Relaxed structures: Fm-3m Al(110) on Pm-3m YMg(110)

11 cells of Al(110) on 6 of YMg(110), with [3-3-2] along [1-12]; the film is strained by −0.2% and −0.2% in the plane and +0.4% along its normal. The learned potential PET-MAD placed the film on the substrate, for up to three pairs of terminations. DFT then relaxed up to 6 Å on each side of the interface, with the rest of the substrate held and the rest of the film rigid, and the same atoms of each slab alone.

The interface (Al99Mg30Y30), relaxed in r2SCAN+rVV10:
159
Lattice="7.6049 5.3775 0 -7.6049 10.755 0 0 0 38.4" pbc="T T F"
Mg 1.9 2.679 7.107
Mg -1.903 8.057 7.107
Mg 1.899 8.057 7.107
Mg 5.702 8.057 7.107
Mg -1.903 13.434 7.107
Mg 1.9 13.434 7.107
Y -0.001 5.367 7.266
Y 3.801 5.367 7.266
Y -3.804 10.744 7.266
Y -0.001 10.744 7.266
Y 3.801 10.744 7.266
Y -0.001 16.122 7.266
Y -0.004 2.687 9.775
Y 3.798 2.687 9.775
Y -3.807 8.065 9.775
Y -0.004 8.065 9.775
Y 3.798 8.065 9.775
Y -0.004 13.442 9.775
Mg -1.901 5.377 9.863
Mg 1.901 5.377 9.863
Mg 5.704 5.377 9.863
Mg -5.704 10.755 9.863
Mg -1.901 10.755 9.863
Mg 1.901 10.755 9.863
Y 0 0 12.492
Mg -1.901 2.689 12.492
Mg 1.901 2.689 12.492
Y -3.802 5.378 12.492
Y 0 5.378 12.492
Y 3.803 5.378 12.492
Mg -5.704 8.066 12.492
Mg -1.901 8.066 12.492
Mg 1.901 8.066 12.492
Y -3.803 10.755 12.492
Y 0 10.755 12.492
Mg -1.901 13.444 12.492
Mg 1.86 5.358 14.991
Y 3.739 8.068 15.003
Y -3.747 13.462 15.046
Y 0.018 2.685 15.071
Mg 5.759 5.431 15.079
Mg -1.907 5.332 15.205
Y -0.01 8.04 15.178
Y -0.028 13.483 15.231
Y -3.796 8.053 15.257
Mg -1.99 10.749 15.32
Mg -5.718 10.78 15.28
Mg 1.966 10.762 15.331
Y 3.731 5.417 17.464
Mg 5.552 8.115 17.52
Mg 2.017 2.572 17.59
Y 0.227 5.189 17.779
Mg 2.166 8.213 17.78
Y -0.027 10.752 17.92
Mg -2.244 13.354 17.93
Y 7.296 5.585 18.043
Mg 1.719 13.28 18.034
Mg -1.647 8.144 18.051
Y -3.357 5.53 18.194
Y -4.162 10.504 18.212
Al 3.217 3.89 19.936
Al 4.789 6.608 19.939
Al 0.628 8.627 20.046
Al -1.572 3.687 20.078
Al 2.098 6.33 20.116
Al -3.766 7.998 20.135
Al 2.123 11.048 20.138
Al -0.543 12.81 20.091
Al 1.804 1.551 20.159
Al -0.711 6.251 20.24
Al -6.665 9.712 20.248
Al -2.029 10.31 20.181
Al 5.771 4.3 21.052
Al 3.383 8.665 21.13
Al 0.82 4.011 21.305
Al -3.225 12.632 21.309
Al -0.534 1.376 21.393
Al -2.944 5.722 21.485
Al -4.506 10.243 21.547
Al 0.072 10.679 21.716
Al -1.403 8.228 21.752
Al 1.556 13.098 21.77
Al 3.233 4.14 22.71
Al 4.548 6.508 22.709
Al -1.665 3.576 22.827
Al 1.174 8.354 22.826
Al 1.855 1.683 22.877
Al -0.277 6.004 22.935
Al -0.959 12.969 22.904
Al 0.462 15.371 22.935
Al -3.719 7.976 23.041
Al -2.296 10.513 23.018
Al 2.475 10.804 22.986
Al -0.624 1.418 24.278
Al 0.796 3.835 24.275
Al 5.604 4.369 24.28
Al -2.668 5.742 24.347
Al 2.19 6.246 24.297
Al 3.565 8.638 24.278
Al -3.373 12.724 24.29
Al -1.281 8.225 24.418
Al -4.749 10.237 24.36
Al 0.099 10.669 24.416
Al 1.464 13.131 24.422
Al 1.821 1.637 25.77
Al -1.636 3.593 25.77
Al 3.204 4.082 25.77
Al -0.253 6.037 25.77
Al 4.586 6.526 25.77
Al -3.71 7.993 25.77
Al 1.13 8.481 25.77
Al -2.327 10.437 25.77
Al 2.512 10.926 25.77
Al -0.944 12.881 25.77
Al 0.438 15.326 25.77
Al -0.599 1.392 27.21
Al 0.784 3.837 27.21
Al 5.624 4.325 27.21
Al -2.673 5.792 27.21
Al 2.167 6.281 27.21
Al -1.29 8.236 27.21
Al 3.55 8.725 27.21
Al -4.747 10.192 27.21
Al 0.093 10.681 27.21
Al -3.364 12.636 27.21
Al 1.475 13.125 27.21
Al 1.822 1.636 28.582
Al -1.635 3.591 28.582
Al 3.205 4.08 28.582
Al -0.252 6.036 28.582
Al 4.588 6.525 28.582
Al -3.709 7.991 28.582
Al 1.131 8.48 28.582
Al -2.326 10.436 28.582
Al 2.514 10.924 28.582
Al -0.943 12.88 28.582
Al 0.439 15.324 28.582
Al -0.601 1.385 30.057
Al 0.782 3.829 30.057
Al 5.621 4.318 30.057
Al -2.675 5.784 30.057
Al 2.164 6.273 30.057
Al -1.293 8.229 30.057
Al 3.547 8.718 30.057
Al -4.749 10.184 30.057
Al 0.09 10.673 30.057
Al -3.367 12.629 30.057
Al 1.473 13.117 30.057
Al 1.817 1.629 31.38
Al -1.639 3.584 31.38
Al 3.2 4.073 31.38
Al -0.257 6.029 31.38
Al 4.583 6.517 31.38
Al -3.713 7.984 31.38
Al 1.126 8.473 31.38
Al -2.331 10.428 31.38
Al 2.509 10.917 31.38
Al -0.948 12.873 31.38
Al 0.435 15.317 31.38

The strained slab of Fm-3m Al(110) alone (Al99), relaxed in r2SCAN+rVV10:
99
Lattice="7.6049 5.3775 0 -7.6049 10.755 0 0 0 25.6" pbc="T T F"
Al 1.818 1.639 7.141
Al -1.638 3.595 7.141
Al 3.201 4.084 7.141
Al -0.256 6.039 7.141
Al 4.584 6.528 7.141
Al -3.713 7.995 7.141
Al 1.127 8.484 7.141
Al -2.33 10.439 7.141
Al 2.51 10.928 7.141
Al -0.947 12.883 7.141
Al 0.436 15.328 7.141
Al -0.601 1.396 8.499
Al 0.782 3.84 8.499
Al 5.621 4.329 8.499
Al -2.675 5.795 8.499
Al 2.164 6.284 8.499
Al -1.292 8.24 8.499
Al 3.547 8.729 8.499
Al -4.749 10.195 8.499
Al 0.09 10.684 8.499
Al -3.366 12.64 8.499
Al 1.473 13.128 8.499
Al 1.818 1.64 9.941
Al -1.638 3.595 9.941
Al 3.201 4.084 9.941
Al -0.256 6.04 9.941
Al 4.584 6.528 9.941
Al -3.712 7.995 9.941
Al 1.127 8.484 9.941
Al -2.33 10.439 9.941
Al 2.51 10.928 9.941
Al -0.947 12.884 9.941
Al 0.436 15.328 9.941
Al -0.601 1.397 11.358
Al 0.782 3.841 11.358
Al 5.621 4.33 11.358
Al -2.675 5.797 11.358
Al 2.165 6.285 11.358
Al -1.292 8.241 11.358
Al 3.547 8.73 11.358
Al -4.749 10.196 11.358
Al 0.09 10.685 11.358
Al -3.366 12.641 11.358
Al 1.473 13.129 11.358
Al 1.819 1.642 12.791
Al -1.638 3.597 12.791
Al 3.202 4.086 12.791
Al -0.255 6.041 12.791
Al 4.584 6.53 12.791
Al -3.712 7.997 12.791
Al 1.128 8.486 12.791
Al -2.329 10.441 12.791
Al 2.51 10.93 12.791
Al -0.946 12.885 12.791
Al 0.436 15.33 12.791
Al -0.601 1.397 14.232
Al 0.782 3.841 14.232
Al 5.622 4.33 14.232
Al -2.675 5.796 14.232
Al 2.165 6.285 14.232
Al -1.292 8.241 14.232
Al 3.547 8.73 14.232
Al -4.749 10.196 14.232
Al 0.091 10.685 14.232
Al -3.366 12.641 14.232
Al 1.473 13.129 14.232
Al 1.82 1.64 15.604
Al -1.637 3.596 15.604
Al 3.203 4.085 15.604
Al -0.254 6.04 15.604
Al 4.585 6.529 15.604
Al -3.711 7.995 15.604
Al 1.129 8.484 15.604
Al -2.328 10.44 15.604
Al 2.511 10.929 15.604
Al -0.945 12.884 15.604
Al 0.437 15.328 15.604
Al -0.603 1.389 17.079
Al 0.779 3.833 17.079
Al 5.619 4.322 17.079
Al -2.677 5.789 17.079
Al 2.162 6.278 17.079
Al -1.295 8.233 17.079
Al 3.545 8.722 17.079
Al -4.751 10.189 17.079
Al 0.088 10.677 17.079
Al -3.369 12.633 17.079
Al 1.471 13.122 17.079
Al 1.815 1.633 18.402
Al -1.641 3.588 18.402
Al 3.198 4.077 18.402
Al -0.259 6.033 18.402
Al 4.581 6.522 18.402
Al -3.716 7.988 18.402
Al 1.124 8.477 18.402
Al -2.333 10.433 18.402
Al 2.507 10.921 18.402
Al -0.95 12.877 18.402
Al 0.433 15.321 18.402
